Relaxed surfaces of NaBi2Ta13 (P4/mmm)

Miller indices refer to the conventional cell with roughly a = 3.3 Å, c = 28.5 Å. A slab's termination, or an adsorbate's site, needn't be the most stable one. Unless it was free, the lattice is the bulk crystal's, which may come from another functional.

A (001) slab (2 Bi, 1 Na and 13 Ta atoms), relaxed in r2SCAN+rVV10 with the first 11 atoms held:
16
Lattice="3.3809 0 0 0 3.3809 0 0 0 39.8253" pbc="T T F"
Ta 0 0 11.642
Ta 1.69 1.69 13.103
Ta 0 0 14.691
Ta 1.69 1.69 16.309
Ta 0 0 17.896
Ta 1.69 1.69 19.5
Ta 0 0 21.098
Ta 1.69 1.69 22.697
Ta 0 0 24.301
Ta 1.69 1.69 25.888
Ta 0 0 27.506
Na 0 0 7.517
Bi 1.69 1.69 9.857
Ta 1.69 1.69 29.099
Ta 0 0 30.544
Bi 1.69 1.69 32.407
